Relaxed structures from a DFT study of an adlayer of CH3 on Mo(321)

They can include metastable forms and reference structures, such as a clean host or a free molecule. Learned potentials proposed many of the starting structures, and made any amorphous part.

A slab (C14H42Mo66), relaxed in rev-vdW-DF2 with the first 30 atoms held:
122
Lattice="9.9571 0 0 -1.9914 11.1768 0 0 0 25" pbc="T T F"
Mo 0 0 6
Mo 7.966 1.863 6
Mo 5.974 3.726 6
Mo 3.983 5.588 6
Mo 1.991 7.451 6
Mo 0 9.314 6
Mo 2.987 0.532 6.841
Mo 0.996 2.395 6.841
Mo 8.961 4.258 6.841
Mo 6.97 6.121 6.841
Mo 4.978 7.983 6.841
Mo 2.987 9.846 6.841
Mo 5.974 1.065 7.683
Mo 3.983 2.927 7.683
Mo 1.991 4.79 7.683
Mo 0 6.653 7.683
Mo 7.966 8.516 7.683
Mo 5.974 10.379 7.683
Mo 8.961 1.597 8.525
Mo 6.97 3.46 8.525
Mo 4.978 5.322 8.525
Mo 2.987 7.185 8.525
Mo 0.996 9.048 8.525
Mo -0.996 10.911 8.525
Mo 3.983 0.266 9.366
Mo 1.991 2.129 9.366
Mo 0 3.992 9.366
Mo 7.966 5.854 9.366
Mo 5.974 7.717 9.366
Mo 3.983 9.58 9.366
Mo 6.988 0.813 10.222
Mo 4.989 2.661 10.219
Mo 2.996 4.532 10.2
Mo 1.006 6.39 10.21
Mo -0.995 8.27 10.196
Mo 6.966 10.123 10.217
Mo 0.03 1.319 11.047
Mo 6.009 5.022 11.042
Mo 3.999 6.901 11.033
Mo 2.013 8.754 11.01
Mo 0.015 10.632 11.037
Mo 7.995 3.167 11.088
Mo 3.039 1.904 11.898
Mo 1.025 3.719 11.903
Mo -0.951 5.597 11.895
Mo 6.988 7.455 11.877
Mo 5.012 9.353 11.921
Mo 3.003 11.147 11.899
Mo 0.054 7.917 12.726
Mo 8.014 0.416 12.827
Mo 6.006 2.234 12.805
Mo 4.061 4.19 12.774
Mo 2.049 5.993 12.793
Mo 7.99 9.714 12.81
Mo 5.052 6.76 13.366
Mo 1.006 10.505 13.393
Mo 0.998 1.127 13.464
Mo 8.99 2.999 13.51
Mo 6.937 4.822 13.511
Mo 2.907 8.541 13.477
Mo -0.12 5.329 14.315
Mo 3.849 1.601 14.426
Mo 7.87 7.193 14.394
H 6.685 2.645 14.561
Mo 1.903 3.284 14.595
H 2.754 6.253 14.592
H 0.123 7.957 14.646
Mo 5.847 8.967 14.614
H -1.28 10.16 14.617
Mo 3.824 10.774 14.627
H 4.132 4.285 14.727
C 1.003 8.716 14.722
H 8.412 0.253 14.757
C 9.107 1.174 14.793
C 5.054 5.002 14.769
C 6.023 1.82 15.035
C 1.884 5.715 15.146
H 0.509 9.653 15.147
H 0.128 0.772 15.232
H 4.606 5.963 15.184
C 7.927 9.445 15.172
H 3.17 7.725 15.392
C 8.136 3.993 15.481
H 1.437 8.312 15.642
H 8.73 1.66 15.695
H 5.34 2.39 15.686
H 5.507 4.595 15.684
H 7.256 4.635 15.683
H 2.477 4.963 15.713
H -1.33 8.739 15.672
C 3.68 8.678 15.657
H 6.72 1.385 15.768
H 1.655 6.451 15.931
H 7.882 3.059 15.993
H 7.628 10.094 16.012
H 3.181 0.593 16.148
H 8.902 4.426 16.142
H 6.892 6.454 16.114
H 4.548 8.288 16.197
C 4.186 0.094 16.264
C -0.738 6.606 16.346
C 6.349 7.408 16.308
C 3.517 3.026 16.535
H 0.04 5.845 16.544
H 3.084 9.131 16.453
H -0.205 2.776 16.604
C 0.872 2.922 16.592
H 1.859 10.283 16.6
C 5.192 10.593 16.56
H 4.576 3.268 16.706
H 5.418 6.983 16.717
H -0.27 7.542 16.689
H 7.798 0.297 16.798
H 5.842 9.728 16.802
H 3.024 3.931 16.913
H 1.312 2.004 17.012
H 4.674 0.596 17.114
H 8.438 6.344 17.067
H 6.879 7.895 17.143
H 3.244 2.247 17.251
H 1.085 3.732 17.311
H 4.398 10.518 17.317

A slab (C14H42Mo66), relaxed in rev-vdW-DF2 with the first 30 atoms held:
122
Lattice="9.9571 0 0 -1.9914 11.1768 0 0 0 25" pbc="T T F"
Mo 0 0 6
Mo 7.966 1.863 6
Mo 5.974 3.726 6
Mo 3.983 5.588 6
Mo 1.991 7.451 6
Mo 0 9.314 6
Mo 2.987 0.532 6.841
Mo 0.996 2.395 6.841
Mo 8.961 4.258 6.841
Mo 6.97 6.121 6.841
Mo 4.978 7.983 6.841
Mo 2.987 9.846 6.841
Mo 5.974 1.065 7.683
Mo 3.983 2.927 7.683
Mo 1.991 4.79 7.683
Mo 0 6.653 7.683
Mo 7.966 8.516 7.683
Mo 5.974 10.379 7.683
Mo 8.961 1.597 8.525
Mo 6.97 3.46 8.525
Mo 4.978 5.322 8.525
Mo 2.987 7.185 8.525
Mo 0.996 9.048 8.525
Mo -0.996 10.911 8.525
Mo 3.983 0.266 9.366
Mo 1.991 2.129 9.366
Mo 0 3.992 9.366
Mo 7.966 5.854 9.366
Mo 5.974 7.717 9.366
Mo 3.983 9.58 9.366
Mo 6.97 0.814 10.203
Mo 4.993 2.656 10.211
Mo 2.992 4.527 10.215
Mo 1.021 6.374 10.198
Mo -0.978 8.275 10.2
Mo 6.976 10.118 10.194
Mo 6.008 5.02 11.044
Mo 4.002 6.894 11.04
Mo 2.026 8.744 11.016
Mo 0.022 1.32 11.06
Mo 7.994 3.178 11.086
Mo 0.027 10.654 11.06
Mo 6.965 7.444 11.849
Mo 3.028 1.875 11.915
Mo 1.011 3.709 11.924
Mo -0.951 5.606 11.889
Mo 4.992 9.37 11.908
Mo 3.019 11.153 11.945
Mo 8.02 0.468 12.75
Mo 0.052 7.934 12.68
Mo 6.002 2.272 12.789
Mo 4.045 4.186 12.752
Mo 2.026 6.038 12.821
Mo 7.978 9.724 12.758
Mo 5.051 6.76 13.399
Mo 0.993 10.367 13.407
Mo 8.967 3.001 13.528
Mo 6.945 4.828 13.496
Mo 2.99 8.547 13.48
Mo 0.989 1.137 13.561
Mo -0.121 5.377 14.323
Mo 3.856 1.58 14.376
Mo 7.94 7.215 14.351
H 6.744 2.412 14.53
Mo 5.904 9.009 14.459
H -1.285 10.153 14.484
Mo 1.867 3.351 14.55
H 2.742 6.336 14.638
H 8.268 0.238 14.7
H 4.12 4.253 14.695
C 5.02 4.988 14.745
C 8.951 1.174 14.806
Mo 3.653 10.577 14.985
C 5.925 1.767 15.067
C 8.004 9.405 15.082
H -0.097 0.698 15.249
C 1.906 5.704 15.158
H 4.565 5.891 15.246
H 2.069 8.03 15.179
C 2.273 0.167 15.366
H -1.154 8.692 15.426
H 6.639 0.972 15.454
C 8.098 4.027 15.487
H 0.474 10.241 15.495
H 5.555 4.514 15.577
H 8.528 1.616 15.717
H 7.276 4.742 15.687
H 2.55 4.981 15.708
C 2.628 8.79 15.807
H 1.401 0.354 16.008
H 3.082 0.626 15.982
H 5.835 2.361 15.985
H 7.794 3.123 16.03
H 1.617 6.391 15.964
H 7.888 10.009 15.997
H 8.901 4.428 16.127
H 6.509 6.364 16.235
C 6.216 7.423 16.204
C -0.698 6.745 16.264
C 3.566 2.871 16.358
H 5.135 7.42 16.419
H 1.791 9.162 16.416
H 6.302 9.745 16.372
H 4.571 3.268 16.521
H -0.051 7.605 16.497
H 3.291 8.217 16.475
C 5.273 10.121 16.5
H -0.215 2.741 16.569
C 0.842 3.001 16.563
H -0.111 5.872 16.607
H 2.928 3.689 16.72
H 8.407 6.75 16.956
H 6.719 7.925 17.043
H 5.467 11.106 16.954
H 3.392 2.092 17.112
H 1.37 2.169 17.052
C 2.952 11.122 17.127
H 0.963 3.869 17.237
H 3.858 0.01 17.292
H 4.854 9.461 17.267
H 5.388 0.896 17.466
H 3.285 10.344 17.825

A slab (C14H42Mo66), relaxed in rev-vdW-DF2 with the first 30 atoms held:
122
Lattice="9.9571 0 0 -1.9914 11.1768 0 0 0 25" pbc="T T F"
Mo 0 0 6
Mo 7.966 1.863 6
Mo 5.974 3.726 6
Mo 3.983 5.588 6
Mo 1.991 7.451 6
Mo 0 9.314 6
Mo 2.987 0.532 6.841
Mo 0.996 2.395 6.841
Mo 8.961 4.258 6.841
Mo 6.97 6.121 6.841
Mo 4.978 7.983 6.841
Mo 2.987 9.846 6.841
Mo 5.974 1.065 7.683
Mo 3.983 2.927 7.683
Mo 1.991 4.79 7.683
Mo 0 6.653 7.683
Mo 7.966 8.516 7.683
Mo 5.974 10.379 7.683
Mo 8.961 1.597 8.525
Mo 6.97 3.46 8.525
Mo 4.978 5.322 8.525
Mo 2.987 7.185 8.525
Mo 0.996 9.048 8.525
Mo -0.996 10.911 8.525
Mo 3.983 0.266 9.366
Mo 1.991 2.129 9.366
Mo 0 3.992 9.366
Mo 7.966 5.854 9.366
Mo 5.974 7.717 9.366
Mo 3.983 9.58 9.366
Mo 6.982 0.816 10.204
Mo 4.99 2.667 10.212
Mo 2.99 4.535 10.195
Mo 0.996 6.385 10.213
Mo -0.976 8.269 10.209
Mo 6.979 10.124 10.207
Mo 6.006 5.029 11.024
Mo 3.995 6.906 11.019
Mo 2.024 8.774 11.041
Mo 0.029 1.313 11.056
Mo 7.99 3.172 11.084
Mo 0.028 10.628 11.08
Mo 3.025 1.891 11.898
Mo 0.991 3.719 11.915
Mo -0.961 5.603 11.913
Mo 6.985 7.438 11.85
Mo 5.026 9.362 11.89
Mo 3.005 11.173 11.904
Mo 8.029 0.461 12.761
Mo 6.013 2.253 12.799
Mo 4.036 4.191 12.752
Mo 2.04 5.994 12.77
Mo 0.055 7.888 12.772
Mo 7.986 9.711 12.793
Mo 5.009 6.778 13.356
Mo 0.991 1.11 13.536
Mo 9.008 2.979 13.513
Mo 6.898 4.834 13.478
Mo 2.994 8.565 13.459
Mo 1.016 10.452 13.483
Mo 3.862 1.618 14.327
Mo 7.857 7.154 14.412
Mo 5.905 9.011 14.443
Mo 1.895 3.467 14.476
Mo -0.14 5.251 14.516
H -1.201 10.043 14.542
H 6.784 2.367 14.571
H 2.693 6.495 14.563
Mo 3.887 10.689 14.582
H 8.151 0.362 14.699
H 4.148 4.275 14.68
H 0.472 7.684 14.698
C 8.988 1.181 14.805
C 5.017 5.047 14.77
C 1.112 8.637 14.762
H 9.814 0.517 15.145
C 5.869 1.952 15.139
C 1.925 5.794 15.121
H 4.494 5.998 15.127
C 8.004 9.355 15.087
H 2.1 8.278 15.217
C 7.988 4.1 15.45
H 6.885 4.17 15.374
C 2.162 0.341 15.526
H -1.254 8.61 15.538
H 2.627 5.062 15.593
H 6.387 1.171 15.746
H 0.691 9.085 15.668
H 8.672 1.596 15.774
H 8.125 3.088 15.839
H 5.374 4.705 15.754
H 5.713 2.73 15.899
H -0.051 10.531 15.944
H 1.394 0.996 15.964
H 1.694 6.445 15.981
H 7.757 9.947 15.973
H 3.074 0.627 16.083
C 6.274 7.425 16.214
C 3.282 2.859 16.342
H 8.161 4.745 16.315
H 5.184 7.599 16.29
H 6.387 6.341 16.352
C -0.831 6.676 16.382
C 5.491 10.278 16.443
H 4.131 2.168 16.496
C 0.664 3.657 16.496
H -0.084 5.889 16.616
H 1.759 10.124 16.606
C 2.83 10.312 16.583
H 6.508 10.638 16.631
H 0.623 2.569 16.663
H 3.672 3.819 16.716
H -0.315 7.587 16.723
H -0.312 4.001 16.827
H 4.895 11.123 16.812
H 3.308 9.42 17.018
H 2.543 2.49 17.055
H 8.317 6.47 17.097
H 6.768 7.939 17.051
H 1.381 4.103 17.198
H 5.267 9.483 17.162
H 3.012 11.14 17.293

A slab (C14H42Mo66), relaxed in rev-vdW-DF2 with the first 30 atoms held:
122
Lattice="9.9571 0 0 -1.9914 11.1768 0 0 0 25" pbc="T T F"
Mo 0 0 6
Mo 7.966 1.863 6
Mo 5.974 3.726 6
Mo 3.983 5.588 6
Mo 1.991 7.451 6
Mo 0 9.314 6
Mo 2.987 0.532 6.841
Mo 0.996 2.395 6.841
Mo 8.961 4.258 6.841
Mo 6.97 6.121 6.841
Mo 4.978 7.983 6.841
Mo 2.987 9.846 6.841
Mo 5.974 1.065 7.683
Mo 3.983 2.927 7.683
Mo 1.991 4.79 7.683
Mo 0 6.653 7.683
Mo 7.966 8.516 7.683
Mo 5.974 10.379 7.683
Mo 8.961 1.597 8.525
Mo 6.97 3.46 8.525
Mo 4.978 5.322 8.525
Mo 2.987 7.185 8.525
Mo 0.996 9.048 8.525
Mo -0.996 10.911 8.525
Mo 3.983 0.266 9.366
Mo 1.991 2.129 9.366
Mo 0 3.992 9.366
Mo 7.966 5.854 9.366
Mo 5.974 7.717 9.366
Mo 3.983 9.58 9.366
Mo 6.978 0.816 10.2
Mo 4.99 2.664 10.219
Mo 2.988 4.53 10.198
Mo 1.008 6.388 10.214
Mo -0.978 8.274 10.202
Mo 6.978 10.121 10.207
Mo 6.006 5.023 11.034
Mo 4.001 6.897 11.027
Mo 2.026 8.769 11.041
Mo 0.031 1.316 11.06
Mo 7.99 3.168 11.079
Mo 0.023 10.634 11.082
Mo 3.023 1.885 11.908
Mo 1.008 3.715 11.912
Mo -0.959 5.608 11.897
Mo 6.981 7.438 11.855
Mo 5.017 9.356 11.889
Mo 3.001 11.166 11.907
Mo 4.047 4.194 12.747
Mo 0.072 7.915 12.749
Mo 8.022 0.46 12.75
Mo 6.009 2.247 12.814
Mo 2.041 5.969 12.799
Mo 7.989 9.704 12.787
Mo 5.016 6.761 13.365
Mo 8.979 3.006 13.513
Mo 6.932 4.802 13.495
Mo 2.988 8.537 13.456
Mo 1.013 10.447 13.505
Mo 0.978 1.136 13.558
Mo 3.84 1.631 14.347
Mo -0.134 5.342 14.337
Mo 7.828 7.162 14.401
Mo 5.894 9.016 14.434
H 6.666 2.519 14.618
Mo 1.878 3.372 14.567
H 2.712 6.377 14.645
H -1.212 10.059 14.559
Mo 3.891 10.694 14.562
H 8.141 0.313 14.662
H 4.123 4.263 14.692
C 5.016 5.011 14.724
H 0.469 7.662 14.668
C 8.95 1.166 14.752
C 1.113 8.615 14.766
C 5.861 1.874 15.147
C 7.999 9.362 15.096
H 9.754 0.559 15.217
C 1.899 5.726 15.178
H 4.558 5.918 15.219
H 2.102 8.232 15.204
C 2.216 0.286 15.477
C 8.097 3.981 15.471
H -1.257 8.606 15.528
H 6.52 1.121 15.641
H 8.554 1.672 15.638
H 5.566 4.558 15.557
H 7.281 4.71 15.654
H 2.55 4.996 15.716
H 0.693 9.011 15.697
H 1.356 0.903 15.792
H 5.626 2.51 16.008
H 7.771 3.08 16.006
H 1.626 6.419 15.991
H 7.756 9.94 15.993
H 0.055 10.511 15.989
H 3.037 0.736 16.081
H 8.886 4.363 16.134
C 6.3 7.401 16.2
H 5.227 7.698 16.221
C -0.872 6.58 16.335
H 6.263 6.326 16.417
C 5.499 10.312 16.446
C 3.5 3.043 16.464
H 4.471 3.535 16.544
H -0.074 5.834 16.531
H -0.222 2.677 16.566
C 0.812 3.019 16.581
H 1.773 10.121 16.572
C 2.84 10.325 16.561
H 6.507 10.707 16.605
H -0.436 7.504 16.747
H 4.877 11.114 16.858
H 2.834 3.699 17.034
H 8.273 6.26 16.999
H 6.808 7.905 17.035
H 3.327 9.451 17.019
H 3.544 2.13 17.08
H 5.33 9.487 17.146
H 1.373 2.265 17.154
H 0.838 3.934 17.202
H 3 11.175 17.25

A slab (C15H45Mo66), relaxed in rev-vdW-DF2 with the first 30 atoms held:
126
Lattice="9.9571 0 0 -1.9914 11.1768 0 0 0 25" pbc="T T F"
Mo 0 0 6
Mo 7.966 1.863 6
Mo 5.974 3.726 6
Mo 3.983 5.588 6
Mo 1.991 7.451 6
Mo 0 9.314 6
Mo 2.987 0.532 6.841
Mo 0.996 2.395 6.841
Mo 8.961 4.258 6.841
Mo 6.97 6.121 6.841
Mo 4.978 7.983 6.841
Mo 2.987 9.846 6.841
Mo 5.974 1.065 7.683
Mo 3.983 2.927 7.683
Mo 1.991 4.79 7.683
Mo 0 6.653 7.683
Mo 7.966 8.516 7.683
Mo 5.974 10.379 7.683
Mo 8.961 1.597 8.525
Mo 6.97 3.46 8.525
Mo 4.978 5.322 8.525
Mo 2.987 7.185 8.525
Mo 0.996 9.048 8.525
Mo -0.996 10.911 8.525
Mo 3.983 0.266 9.366
Mo 1.991 2.129 9.366
Mo 0 3.992 9.366
Mo 7.966 5.854 9.366
Mo 5.974 7.717 9.366
Mo 3.983 9.58 9.366
Mo 6.975 0.81 10.201
Mo 4.986 2.652 10.21
Mo 2.99 4.53 10.197
Mo 1.015 6.387 10.211
Mo -0.982 8.276 10.181
Mo 6.98 10.119 10.2
Mo 6.001 5.027 11.024
Mo 3.989 6.905 11.045
Mo 0.038 1.308 11.061
Mo 7.991 3.171 11.064
Mo 2.034 8.761 11.055
Mo 0.033 10.635 11.087
Mo 6.984 7.441 11.845
Mo 3.03 1.878 11.912
Mo 1.01 3.711 11.896
Mo -0.957 5.605 11.875
Mo 5.003 9.358 11.916
Mo 3.028 11.13 11.988
Mo 8.006 0.447 12.726
Mo 4.051 4.192 12.747
Mo 0.057 7.912 12.684
Mo 6.017 2.27 12.763
Mo 2.052 5.978 12.799
Mo 7.994 9.707 12.788
Mo 5.041 6.768 13.364
Mo 8.993 3.014 13.488
Mo 6.92 4.818 13.475
Mo 1.046 10.449 13.525
Mo 0.988 1.141 13.553
Mo 3.039 8.582 13.655
Mo 3.901 1.584 14.347
Mo -0.139 5.336 14.312
Mo 7.816 7.166 14.407
H 6.802 2.398 14.48
Mo 5.936 9.088 14.46
Mo 1.88 3.354 14.577
H 2.735 6.25 14.645
H 0.073 7.752 14.563
H -1.149 10.001 14.556
H 8.131 0.361 14.653
C 8.96 1.182 14.73
H 4.092 4.277 14.66
C 5.038 4.972 14.716
C 0.94 8.563 14.661
C 5.94 1.866 15.063
H 1.672 7.858 15.067
C 8.007 9.394 15.128
Mo 3.737 10.604 15.111
H 9.745 0.542 15.181
C 1.879 5.66 15.169
H 4.607 5.923 15.172
C 8.072 4.007 15.409
C 2.277 0.276 15.487
H 6.609 1.114 15.579
H 8.619 1.719 15.621
H 5.473 4.51 15.612
H 7.212 4.695 15.57
H -1.324 8.583 15.581
H 0.599 9.05 15.58
H 1.315 0.775 15.715
H 2.482 4.903 15.745
H 3.378 7.684 15.658
H 5.835 2.59 15.884
H 7.785 3.103 15.96
H 1.623 6.353 15.987
H 7.859 10.017 16.018
H 0.226 10.513 16.047
H 2.957 0.866 16.129
H 8.816 4.452 16.081
C 6.424 7.307 16.205
H 5.391 7.696 16.183
C 3.292 8.691 16.152
H 4.23 2.27 16.35
C 3.396 2.996 16.348
C -0.824 6.554 16.352
C 5.66 10.241 16.425
H -0.029 5.806 16.543
H 6.282 6.249 16.47
H -0.323 2.959 16.597
C 0.762 3.038 16.574
H 3.899 3.931 16.639
H 6.437 10.997 16.587
H 2.316 8.728 16.657
H -0.385 7.483 16.753
H 4.049 8.612 16.943
H 4.752 10.746 16.851
H 1.125 2.105 17.032
H 8.327 6.239 17.023
H 6.936 7.798 17.045
H 2.819 2.667 17.213
H 5.8 9.452 17.178
C 2.91 11.11 17.213
H 1.041 3.844 17.276
H 1.832 10.923 17.274
H 5.089 0.979 17.514
H 3.353 10.477 17.998

A slab (C15H45Mo66), relaxed in rev-vdW-DF2 with the first 30 atoms held:
126
Lattice="9.9571 0 0 -1.9914 11.1768 0 0 0 25" pbc="T T F"
Mo 0 0 6
Mo 7.966 1.863 6
Mo 5.974 3.726 6
Mo 3.983 5.588 6
Mo 1.991 7.451 6
Mo 0 9.314 6
Mo 2.987 0.532 6.841
Mo 0.996 2.395 6.841
Mo 8.961 4.258 6.841
Mo 6.97 6.121 6.841
Mo 4.978 7.983 6.841
Mo 2.987 9.846 6.841
Mo 5.974 1.065 7.683
Mo 3.983 2.927 7.683
Mo 1.991 4.79 7.683
Mo 0 6.653 7.683
Mo 7.966 8.516 7.683
Mo 5.974 10.379 7.683
Mo 8.961 1.597 8.525
Mo 6.97 3.46 8.525
Mo 4.978 5.322 8.525
Mo 2.987 7.185 8.525
Mo 0.996 9.048 8.525
Mo -0.996 10.911 8.525
Mo 3.983 0.266 9.366
Mo 1.991 2.129 9.366
Mo 0 3.992 9.366
Mo 7.966 5.854 9.366
Mo 5.974 7.717 9.366
Mo 3.983 9.58 9.366
Mo 6.972 0.81 10.206
Mo 4.994 2.654 10.21
Mo 3.005 4.54 10.198
Mo 1.009 6.393 10.195
Mo -0.986 8.268 10.179
Mo 6.979 10.112 10.208
Mo 0.035 1.298 11.04
Mo 2.03 8.771 11.043
Mo 7.971 3.188 11.06
Mo 6.016 5.026 11.056
Mo 4.005 6.919 11.05
Mo 0.03 10.632 11.081
Mo 1.023 3.719 11.846
Mo 3.047 1.881 11.893
Mo -0.973 5.605 11.9
Mo 6.987 7.407 11.867
Mo 5.011 9.362 11.916
Mo 3.03 11.139 11.984
Mo 8.005 0.441 12.747
Mo 4.065 4.22 12.722
Mo 0.067 7.893 12.677
Mo 6.04 2.286 12.788
Mo 2.035 5.992 12.78
Mo 7.991 9.703 12.786
Mo 9.049 3.039 13.374
Mo 5.041 6.743 13.381
Mo 0.959 1.115 13.491
Mo 1.02 10.486 13.532
Mo 3.014 8.604 13.618
Mo 6.975 4.775 13.832
Mo 3.859 1.595 14.317
Mo 1.881 3.456 14.414
Mo -0.079 5.311 14.371
Mo 7.859 7.093 14.445
Mo 5.934 9.068 14.419
H 0.042 7.787 14.531
H 6.719 2.566 14.558
H 2.743 6.393 14.608
C 0.992 8.522 14.596
H -1.187 10.018 14.552
H 8.12 0.526 14.689
C 9.01 1.268 14.725
H 4.113 4.176 14.696
C 4.886 5.038 14.707
Mo 3.743 10.655 15.026
C 5.883 1.882 15.058
C 1.967 5.713 15.133
C 7.994 9.378 15.116
H 8.567 2.191 15.195
H 0.596 9.366 15.199
H 5.707 4.516 15.292
H 1.45 7.944 15.391
C 2.188 0.281 15.48
H 4.498 5.72 15.489
H 9.541 0.831 15.579
H 1.276 0.902 15.613
H 6.606 1.205 15.59
H 2.621 4.976 15.645
H 3.323 7.747 15.595
H -1.317 8.598 15.589
H 5.624 2.55 15.884
H 1.639 6.328 15.984
H 7.798 10.012 15.987
H 2.918 0.816 16.104
H 5.352 7.698 16.097
C 3.281 8.757 16.087
H -0.002 10.579 16.117
C 0.496 3.593 16.204
H -0.54 3.969 16.16
C 7.251 4.165 16.223
C 6.391 7.322 16.179
C 3.159 2.932 16.311
H 4.009 2.231 16.422
H 7.665 3.164 16.393
C -0.75 6.651 16.367
C 5.637 10.262 16.363
H 0.355 2.546 16.514
H 6.247 6.283 16.49
H 6.427 11 16.542
H -0.13 5.782 16.64
H -0.129 7.52 16.638
H 2.32 8.83 16.617
H 3.581 3.863 16.724
H 7.896 4.88 16.727
H 6.309 4.181 16.808
H 4.737 10.799 16.767
H 4.048 8.652 16.863
H 2.429 2.546 17.033
H 0.994 4.118 17.035
H 6.863 7.867 17.01
H 8.389 6.606 17.092
H 5.738 9.484 17.133
C 2.909 11.165 17.146
H 1.833 10.969 17.216
H 5.09 1.028 17.46
H 3.36 10.525 17.922

A slab (C15H45Mo66), relaxed in rev-vdW-DF2 with the first 30 atoms held:
126
Lattice="9.9571 0 0 -1.9914 11.1768 0 0 0 25" pbc="T T F"
Mo 0 0 6
Mo 7.966 1.863 6
Mo 5.974 3.726 6
Mo 3.983 5.588 6
Mo 1.991 7.451 6
Mo 0 9.314 6
Mo 2.987 0.532 6.841
Mo 0.996 2.395 6.841
Mo 8.961 4.258 6.841
Mo 6.97 6.121 6.841
Mo 4.978 7.983 6.841
Mo 2.987 9.846 6.841
Mo 5.974 1.065 7.683
Mo 3.983 2.927 7.683
Mo 1.991 4.79 7.683
Mo 0 6.653 7.683
Mo 7.966 8.516 7.683
Mo 5.974 10.379 7.683
Mo 8.961 1.597 8.525
Mo 6.97 3.46 8.525
Mo 4.978 5.322 8.525
Mo 2.987 7.185 8.525
Mo 0.996 9.048 8.525
Mo -0.996 10.911 8.525
Mo 3.983 0.266 9.366
Mo 1.991 2.129 9.366
Mo 0 3.992 9.366
Mo 7.966 5.854 9.366
Mo 5.974 7.717 9.366
Mo 3.983 9.58 9.366
Mo 6.979 0.813 10.2
Mo 4.995 2.672 10.218
Mo 3 4.541 10.198
Mo 1.013 6.382 10.204
Mo -0.989 8.266 10.18
Mo 6.969 10.118 10.201
Mo 2.021 8.773 11.022
Mo 0.026 1.317 11.059
Mo 7.997 3.15 11.088
Mo 6.011 5.039 11.05
Mo 4.016 6.897 11.067
Mo 0.017 10.632 11.072
Mo 3.04 1.902 11.886
Mo 1.007 3.716 11.91
Mo -0.955 5.591 11.883
Mo 6.984 7.446 11.902
Mo 5.037 9.332 11.883
Mo 2.994 11.165 11.881
Mo 4.062 4.224 12.741
Mo 0.086 7.894 12.703
Mo 8.043 0.395 12.777
Mo 6.031 2.264 12.81
Mo 2.045 5.968 12.791
Mo 8.014 9.706 12.774
Mo 8.966 3.026 13.532
Mo 6.942 4.795 13.504
Mo 5.022 6.755 13.516
Mo 2.967 8.54 13.455
Mo 0.998 10.515 13.501
Mo 0.963 1.173 13.556
Mo 3.848 1.688 14.344
Mo -0.13 5.356 14.342
Mo 3.813 10.855 14.349
Mo 7.886 7.218 14.363
H -1.184 10.132 14.454
H 6.712 2.491 14.643
Mo 1.854 3.379 14.562
H 2.761 6.24 14.594
H 0.238 7.783 14.587
H 8.178 0.259 14.694
H 4.14 4.191 14.682
C 1.108 8.58 14.673
Mo 5.953 8.956 14.744
C 9.05 1.071 14.769
C 5.03 4.948 14.782
C 1.901 5.707 15.144
C 8.04 9.43 15.068
H 0.586 9.481 15.088
C 5.936 1.808 15.151
H 8.519 1.938 15.215
H 5.785 4.223 15.152
C 4.086 7.791 15.351
H 3.063 8.225 15.432
C 2.229 0.281 15.459
C 8.13 4.025 15.529
H -1.197 8.687 15.503
H 1.326 0.923 15.596
H 6.592 1.001 15.603
H 1.445 8.198 15.649
H 9.491 0.656 15.686
H 2.491 4.961 15.734
H 4.737 5.446 15.715
H 7.339 4.749 15.789
H 1.675 6.439 15.927
H 7.903 10.078 15.938
H 3 0.834 16.041
H 4.021 6.94 16.043
H 4.568 8.589 16.011
H 5.709 2.366 16.067
H 7.843 3.135 16.114
H 8.992 4.402 16.107
H 6.943 6.431 16.158
H 0.027 10.633 16.163
C 3.569 2.991 16.445
C -0.571 6.496 16.45
C 6.604 7.466 16.39
C 2.954 10.523 16.449
H 4.554 3.452 16.545
H 1.911 10.199 16.495
H -0.196 2.645 16.601
C 0.84 2.989 16.593
H -0.236 7.512 16.715
H 0.22 5.831 16.829
H 2.901 3.715 16.927
H 5.671 7.261 16.923
C 5.844 10.032 16.853
H 5.474 11.067 16.875
H 3.518 9.752 16.982
H 5.026 0.251 17.076
H 3.534 2.128 17.13
H 1.417 2.22 17.128
H 8.524 6.26 17.076
H 7.298 7.906 17.115
H 0.882 3.885 17.239
H 6.861 10.048 17.275
H 5.247 9.483 17.598
